Relaxed structures: P-4m2 InGaP2(112) [zincblende (110)] on Pnma CaTiO3(010)

2 cells of InGaP2(112) on 3 of CaTiO3(010), with [1-10] along [100]; the film is strained by +0.3% and −3.4% in the plane and +1.5% along its normal. The learned potential PET-MAD placed the film on the substrate, for up to three pairs of terminations. DFT then relaxed up to 6 Å on each side of the interface, with the rest of the substrate held and the rest of the film rigid, and the same atoms of each slab alone.

The interface (30 Ca, 22 Ga, 22 In, 90 O, 44 P and 30 Ti atoms), relaxed in r2SCAN+rVV10:
238
Lattice="0 5.4441 0 -16.0876 0 0 0 0 53.76" pbc="T T F"
O -13.061 2.587 6.794
O -7.698 2.587 6.794
O -2.336 2.587 6.794
O -11.067 5.307 6.794
O -5.704 5.307 6.794
O -0.342 5.307 6.794
Ca -13.314 0.259 7.003
Ca -7.951 0.259 7.003
Ca -2.589 0.259 7.003
Ca -10.811 2.984 7.004
Ca -5.448 2.984 7.004
Ca -0.086 2.984 7.004
O -14.991 1.595 8.41
O -9.629 1.595 8.41
O -4.266 1.595 8.41
O -14.5 4.319 8.41
O -9.137 4.319 8.41
O -3.775 4.319 8.41
Ti -16.085 0.055 8.646
Ti -10.722 0.055 8.646
Ti -5.36 0.055 8.646
Ti -13.406 2.776 8.645
Ti -8.043 2.776 8.645
Ti -2.681 2.776 8.645
O -12.312 1.091 8.958
O -6.95 1.091 8.958
O -1.587 1.091 8.958
O -11.817 3.814 8.957
O -6.455 3.814 8.957
O -1.092 3.814 8.957
O -15.691 0.098 10.605
O -10.329 0.098 10.605
O -4.966 0.098 10.605
Ca -10.751 2.506 10.63
Ca -5.388 2.506 10.63
Ca -0.026 2.506 10.63
O -13.802 2.821 10.605
O -8.439 2.821 10.605
O -3.077 2.821 10.605
Ca -13.379 5.226 10.631
Ca -8.017 5.226 10.631
Ca -2.654 5.226 10.631
O -12.284 1.143 12.188
O -6.922 1.143 12.188
O -1.559 1.143 12.188
O -11.847 3.865 12.188
O -6.485 3.865 12.188
O -1.122 3.865 12.188
Ti -10.725 0 12.492
Ti -5.362 0 12.492
Ti 0 0 12.492
Ti -13.406 2.722 12.492
Ti -8.044 2.722 12.492
Ti -2.681 2.722 12.492
O -14.966 1.579 12.796
O -9.603 1.579 12.796
O -4.24 1.579 12.796
O -14.528 4.302 12.796
O -9.166 4.302 12.796
O -3.803 4.302 12.796
Ca -13.45 0.225 14.397
Ca -8.088 0.225 14.397
Ca -2.725 0.225 14.397
O -12.998 2.623 14.397
O -7.636 2.623 14.397
O -2.273 2.623 14.397
Ca -16.044 2.947 14.397
Ca -10.681 2.947 14.397
Ca -5.319 2.947 14.397
O -11.133 5.345 14.397
O -5.771 5.345 14.397
O -0.408 5.345 14.397
O -14.966 1.579 15.998
O -9.603 1.579 15.998
O -4.24 1.579 15.998
O -14.528 4.302 15.998
O -9.166 4.302 15.998
O -3.803 4.302 15.998
Ti -10.725 0 16.302
Ti -5.362 0 16.302
Ti 0 0 16.302
Ti -13.406 2.722 16.302
Ti -8.044 2.722 16.302
Ti -2.681 2.722 16.302
O -12.284 1.143 16.606
O -6.922 1.143 16.606
O -1.559 1.143 16.606
O -11.847 3.865 16.606
O -6.485 3.865 16.606
O -1.122 3.865 16.606
O -15.679 0.099 18.207
O -10.317 0.099 18.207
O -4.954 0.099 18.207
Ca -10.769 2.497 18.207
Ca -5.406 2.497 18.207
Ca -0.044 2.497 18.207
O -13.814 2.821 18.207
O -8.452 2.821 18.207
O -3.089 2.821 18.207
Ca -13.362 5.219 18.207
Ca -8 5.219 18.207
Ca -2.637 5.219 18.207
O -12.303 1.164 19.733
O -6.932 1.156 19.748
O -1.586 1.194 19.748
O -11.866 3.89 19.871
O -6.491 3.938 20.024
O -1.152 3.868 19.962
Ti -13.419 2.623 20.079
Ti -8.071 2.618 20.066
Ti -2.725 2.602 20.098
Ti -16.049 5.374 20.097
Ti -10.696 5.391 20.119
Ti -5.296 5.434 20.136
O -4.339 1.703 20.199
O -14.987 1.617 20.325
O -9.633 1.635 20.277
O -14.547 4.333 20.392
O -9.18 4.304 20.436
O -3.803 4.358 20.482
O -0.466 0.27 21.949
Ca -7.969 0.048 22.032
Ca -13.366 0.096 22.026
O -11.093 0.206 21.955
O -7.684 2.341 21.969
O -12.976 2.456 22
Ca -0.112 2.661 22.034
Ca -10.709 2.789 21.995
O -5.481 0.419 22.132
Ca -5.283 2.777 22.053
O -2.62 2.32 22.18
Ca -2.735 5.401 22.269
O -14.792 4.086 23.184
O -9.394 4.187 23.403
O -6.785 4.123 23.513
O -14.793 1.389 23.573
O -9.604 1.515 23.673
Ti -8.058 2.735 23.706
O -1.325 4.03 23.703
O -4.096 4.052 23.672
Ti -15.957 5.409 23.68
Ti -13.37 2.817 23.795
O -12.172 4.207 23.755
Ti -10.663 5.419 23.863
Ti -5.372 5.295 23.985
Ti -2.518 2.684 24.097
O -1.27 1.355 24.491
O -4.078 1.271 24.604
O -12.276 1.51 24.612
O -7.113 1.454 24.561
P -14.361 4.761 26.099
Ga -12.418 0.692 26.338
P -10.393 4.833 26.322
In -8.133 0.612 26.37
P -2.449 4.321 26.404
P -6.052 4.709 26.373
Ga -4.101 0.554 26.473
In -0.542 0.469 26.579
P -12.309 2.151 28.205
P -4.165 1.967 28.349
In -14.434 3.505 28.278
Ga -10.352 3.484 28.276
P -8.429 2.095 28.403
In -6.25 3.338 28.426
P -0.39 2.032 28.507
Ga -2.32 3.376 28.503
In -12.39 0.764 30.341
P -10.306 4.786 30.282
Ga -8.385 0.714 30.367
Ga -0.278 0.679 30.438
P -2.217 4.785 30.366
In -4.353 0.64 30.454
P -14.458 4.761 30.477
P -6.464 4.754 30.5
P -8.291 2.045 32.35
P -0.247 2.045 32.35
Ga -14.414 3.42 32.434
In -10.386 3.424 32.441
Ga -6.37 3.42 32.434
In -2.342 3.424 32.441
P -12.489 2.055 32.524
P -4.445 2.055 32.524
P -14.35 4.767 34.386
P -6.306 4.767 34.386
Ga -12.43 0.698 34.469
In -8.402 0.702 34.476
Ga -4.386 0.698 34.469
In -0.358 0.702 34.476
P -10.504 4.777 34.56
P -2.461 4.777 34.56
P -12.365 2.045 36.421
P -4.321 2.045 36.421
In -14.461 3.424 36.512
Ga -10.445 3.42 36.505
In -6.417 3.424 36.512
Ga -2.401 3.42 36.505
P -8.52 2.055 36.595
P -0.476 2.055 36.595
In -12.476 0.702 38.547
Ga -8.46 0.698 38.54
In -4.432 0.702 38.547
Ga -0.416 0.698 38.54
P -10.38 4.767 38.456
P -2.337 4.767 38.456
P -14.579 4.777 38.63
P -6.535 4.777 38.63
P -8.396 2.045 40.492
P -0.352 2.045 40.492
Ga -14.519 3.42 40.575
In -10.491 3.424 40.582
Ga -6.476 3.42 40.575
In -2.447 3.424 40.582
P -12.594 2.055 40.666
P -4.55 2.055 40.666
Ga -12.536 0.681 42.586
In -8.489 0.685 42.585
Ga -4.493 0.681 42.586
In -0.445 0.685 42.585
P -14.45 4.728 42.554
P -6.406 4.728 42.554
P -10.599 4.763 42.713
P -2.555 4.763 42.713
P -12.461 2.056 44.532
P -4.418 2.056 44.532
P -8.617 2.038 44.712
P -0.573 2.038 44.712
Ga -10.536 3.415 44.691
Ga -2.492 3.415 44.691
In -14.564 3.428 44.758
In -6.52 3.428 44.758
In -12.521 0.329 46.325
Ga -8.577 0.296 46.254
In -4.478 0.329 46.325
Ga -0.533 0.296 46.254
P -10.441 4.481 46.824
P -2.397 4.481 46.824
P -14.683 4.697 46.985
P -6.639 4.697 46.985

The strained slab of P-4m2 InGaP2(112) [zincblende (110)] alone (22 Ga, 22 In and 44 P atoms), relaxed in r2SCAN+rVV10:
88
Lattice="0 5.4441 0 -16.0876 0 0 0 0 34.56" pbc="T T F"
P -14.276 4.745 6.785
P -6.231 4.745 6.786
P -10.491 4.506 6.967
P -2.447 4.504 6.966
In -8.404 0.355 7.446
In -0.361 0.355 7.445
Ga -12.347 0.334 7.552
Ga -4.301 0.334 7.552
In -14.405 3.473 9.007
In -6.361 3.473 9.008
P -12.301 2.084 9.083
P -4.257 2.084 9.084
Ga -10.373 3.458 9.098
Ga -2.33 3.458 9.098
P -8.457 2.086 9.249
P -0.413 2.086 9.249
P -10.315 4.799 11.079
P -2.271 4.799 11.078
In -12.43 0.715 11.205
Ga -8.378 0.715 11.195
In -4.386 0.715 11.205
Ga -0.334 0.715 11.195
P -14.515 4.759 11.224
P -6.471 4.759 11.224
P -8.322 2.077 13.124
P -0.278 2.077 13.124
Ga -14.445 3.452 13.207
In -10.417 3.456 13.214
Ga -6.401 3.452 13.207
In -2.373 3.456 13.214
P -12.52 2.087 13.297
P -4.476 2.087 13.297
Ga -12.46 0.73 15.243
In -8.432 0.734 15.249
Ga -4.417 0.73 15.243
In -0.388 0.734 15.249
P -14.381 4.799 15.159
P -6.337 4.799 15.159
P -10.535 4.809 15.333
P -2.491 4.809 15.333
P -12.396 2.077 17.194
P -4.352 2.077 17.194
In -14.491 3.456 17.285
Ga -10.476 3.452 17.278
In -6.447 3.456 17.285
Ga -2.432 3.452 17.278
P -8.55 2.087 17.368
P -0.506 2.087 17.368
P -10.411 4.799 19.23
P -2.368 4.799 19.23
In -12.507 0.734 19.32
Ga -8.491 0.73 19.313
In -4.463 0.734 19.32
Ga -0.447 0.73 19.313
P -14.609 4.809 19.404
P -6.566 4.809 19.404
P -8.427 2.077 21.265
P -0.383 2.077 21.265
Ga -14.55 3.452 21.349
Ga -6.506 3.452 21.349
P -12.625 2.087 21.439
P -4.581 2.087 21.439
In -10.522 3.456 21.356
In -2.478 3.456 21.356
P -14.48 4.76 23.327
P -6.437 4.76 23.327
Ga -12.567 0.713 23.36
In -8.519 0.717 23.358
Ga -4.523 0.713 23.36
In -0.475 0.717 23.358
P -10.629 4.795 23.486
P -2.586 4.795 23.486
P -12.492 2.088 25.305
P -4.448 2.088 25.305
P -8.647 2.07 25.485
P -0.604 2.07 25.485
Ga -10.566 3.447 25.464
Ga -2.522 3.447 25.464
In -14.595 3.46 25.532
In -6.551 3.46 25.532
Ga -8.607 0.328 27.027
Ga -0.564 0.328 27.027
In -12.552 0.361 27.099
In -4.508 0.361 27.099
P -10.471 4.513 27.597
P -2.428 4.513 27.597
P -14.714 4.729 27.759
P -6.67 4.729 27.759

The interface (30 Ca, 22 Ga, 22 In, 90 O, 44 P and 30 Ti atoms), relaxed in r2SCAN+rVV10:
238
Lattice="0 5.4441 0 -16.0876 0 0 0 0 53.76" pbc="T T F"
O -12.238 1.16 6.538
O -6.876 1.16 6.538
O -1.513 1.16 6.538
O -11.89 3.883 6.535
O -6.528 3.883 6.535
O -1.165 3.883 6.535
Ti -10.825 0.09 6.894
Ti -5.463 0.09 6.894
Ti -0.1 0.09 6.894
Ti -13.305 2.813 6.894
Ti -7.942 2.813 6.894
Ti -2.58 2.813 6.894
O -14.882 1.425 7.06
O -9.52 1.425 7.06
O -4.157 1.425 7.06
O -14.608 4.148 7.061
O -9.246 4.148 7.061
O -3.884 4.148 7.061
Ca -13.496 0.178 8.563
Ca -8.133 0.178 8.563
Ca -2.771 0.178 8.563
Ca -15.996 2.899 8.563
Ca -10.633 2.899 8.563
Ca -5.271 2.899 8.563
O -12.972 2.633 8.7
O -7.61 2.633 8.7
O -2.247 2.633 8.7
O -11.156 5.353 8.699
O -5.794 5.353 8.699
O -0.431 5.353 8.699
O -14.957 1.59 10.275
O -9.594 1.59 10.275
O -4.232 1.59 10.275
O -14.535 4.312 10.277
O -9.172 4.312 10.277
O -3.81 4.312 10.277
Ti -13.419 2.653 10.615
Ti -8.056 2.653 10.615
Ti -2.694 2.653 10.615
Ti -16.074 5.375 10.616
Ti -10.712 5.375 10.616
Ti -5.349 5.375 10.616
O -12.274 1.172 10.918
O -6.912 1.172 10.918
O -1.549 1.172 10.918
O -11.855 3.894 10.919
O -6.492 3.894 10.919
O -1.13 3.894 10.919
O -15.679 0.099 12.485
O -10.317 0.099 12.485
O -4.954 0.099 12.485
Ca -10.769 2.497 12.485
Ca -5.406 2.497 12.485
Ca -0.044 2.497 12.485
O -13.814 2.821 12.485
O -8.452 2.821 12.485
O -3.089 2.821 12.485
Ca -13.362 5.219 12.485
Ca -8 5.219 12.485
Ca -2.637 5.219 12.485
O -12.284 1.143 14.086
O -6.922 1.143 14.086
O -1.559 1.143 14.086
O -11.847 3.865 14.086
O -6.485 3.865 14.086
O -1.122 3.865 14.086
Ti -10.725 0 14.39
Ti -5.362 0 14.39
Ti 0 0 14.39
Ti -13.406 2.722 14.39
Ti -8.044 2.722 14.39
Ti -2.681 2.722 14.39
O -14.966 1.579 14.694
O -9.603 1.579 14.694
O -4.24 1.579 14.694
O -14.528 4.302 14.694
O -9.166 4.302 14.694
O -3.803 4.302 14.694
Ca -13.45 0.225 16.295
Ca -8.088 0.225 16.295
Ca -2.725 0.225 16.295
O -12.998 2.623 16.295
O -7.636 2.623 16.295
O -2.273 2.623 16.295
Ca -16.044 2.947 16.295
Ca -10.681 2.947 16.295
Ca -5.319 2.947 16.295
O -11.133 5.345 16.295
O -5.771 5.345 16.295
O -0.408 5.345 16.295
O -14.966 1.579 17.896
O -9.603 1.579 17.896
O -4.24 1.579 17.896
O -14.528 4.302 17.896
O -9.166 4.302 17.896
O -3.803 4.302 17.896
Ti -10.725 0 18.2
Ti -5.362 0 18.2
Ti 0 0 18.2
Ti -13.406 2.722 18.2
Ti -8.044 2.722 18.2
Ti -2.681 2.722 18.2
O -12.284 1.143 18.504
O -6.922 1.143 18.504
O -1.559 1.143 18.504
O -11.847 3.865 18.504
O -6.485 3.865 18.504
O -1.122 3.865 18.504
O -15.656 0.118 20.09
O -10.292 0.124 20.081
O -5.053 0.124 20.091
Ca -10.833 2.464 20.06
Ca -5.334 2.525 20.081
Ca -0.037 2.482 20.055
O -13.787 2.805 20.14
O -8.462 2.76 20.133
O -3.068 2.792 20.057
Ca -13.37 5.226 20.1
Ca -2.66 5.231 20.064
Ca -7.978 5.268 20.132
O -11.802 3.814 21.684
O -1.04 3.802 21.676
O -12.271 1.133 21.761
O -1.552 1.123 21.751
O -6.504 3.835 21.762
Ti -8.112 2.738 21.916
Ti -2.672 2.779 22.042
Ti -10.744 0.019 22.088
Ti -5.297 0.013 22.093
Ti -0.022 0.018 22.07
O -6.931 1.191 22.058
Ti -13.39 2.775 22.055
O -3.684 4.398 22.087
O -4.27 1.634 22.27
O -14.458 4.295 22.324
O -9.112 4.305 22.278
O -14.904 1.576 22.399
O -9.544 1.578 22.384
Ca -5.578 2.862 23.736
Ca -0.107 2.947 23.728
Ca -13.362 0.234 23.784
Ca -2.654 0.194 23.76
Ca -10.621 3.004 23.758
O -11.138 5.225 23.828
O -0.4 5.237 23.842
Ca -7.924 0.017 23.925
O -2.395 2.753 23.852
O -5.462 5.124 23.872
O -12.895 2.701 24.106
O -7.857 3.197 24.486
P -10.079 1.423 26.187
In -12.438 2.481 26.312
Ga -8.09 2.697 26.305
P -6.28 1.166 26.405
P -2.076 1.275 26.434
P -14.446 0.973 26.464
In -4.212 2.397 26.982
Ga -0.133 2.267 27.12
In -10.232 0.109 28.318
P -8.134 4.135 28.271
P -12.271 4.008 28.431
Ga -6.273 0.086 28.501
P -0.036 4.043 28.552
Ga -14.153 5.375 28.558
In -2.17 5.363 28.566
P -4.34 4.136 28.711
In -8.278 2.808 30.45
P -14.125 1.343 30.455
P -6.179 1.395 30.473
Ga -12.197 2.74 30.486
P -10.318 1.318 30.573
P -2.299 1.333 30.648
In -0.171 2.644 30.639
Ga -4.233 2.703 30.596
P -12.179 4.073 32.489
P -4.136 4.073 32.489
In -14.275 0.008 32.58
Ga -10.259 0.004 32.573
In -6.231 0.008 32.58
Ga -2.215 0.004 32.573
P -8.334 4.083 32.663
P -0.29 4.083 32.663
P -10.195 1.351 34.525
P -2.151 1.351 34.525
In -12.29 2.73 34.615
Ga -8.274 2.727 34.608
In -4.246 2.73 34.615
Ga -0.231 2.727 34.608
P -14.393 1.361 34.698
P -6.349 1.361 34.698
Ga -14.334 0.004 36.644
Ga -6.29 0.004 36.644
P -8.21 4.073 36.56
P -0.166 4.073 36.56
In -10.305 0.008 36.651
In -2.262 0.008 36.651
P -12.408 4.083 36.734
P -4.364 4.083 36.734
P -14.269 1.351 38.595
P -6.225 1.351 38.595
Ga -12.349 2.727 38.679
In -8.321 2.73 38.686
Ga -4.305 2.727 38.679
In -0.277 2.73 38.686
P -10.424 1.361 38.769
P -2.38 1.361 38.769
P -12.284 4.073 40.631
P -4.241 4.073 40.631
In -14.38 0.008 40.721
Ga -10.364 0.004 40.714
In -6.336 0.008 40.721
Ga -2.32 0.004 40.714
P -8.439 4.083 40.805
P -0.395 4.083 40.805
P -10.295 1.312 42.693
P -2.251 1.312 42.693
In -12.377 2.714 42.723
Ga -8.381 2.709 42.725
In -4.333 2.714 42.723
Ga -0.337 2.709 42.725
P -14.487 1.347 42.852
P -6.443 1.347 42.852
P -8.306 4.084 44.671
P -0.262 4.084 44.671
Ga -14.424 -0.001 44.83
Ga -6.38 -0.001 44.83
In -10.409 0.013 44.897
In -2.365 0.013 44.897
P -12.505 4.067 44.851
P -4.462 4.067 44.851
Ga -12.465 2.324 46.392
Ga -4.421 2.324 46.392
In -8.366 2.358 46.464
In -0.322 2.358 46.464
P -14.329 1.065 46.963
P -6.285 1.065 46.963
P -10.528 1.281 47.124
P -2.484 1.281 47.124
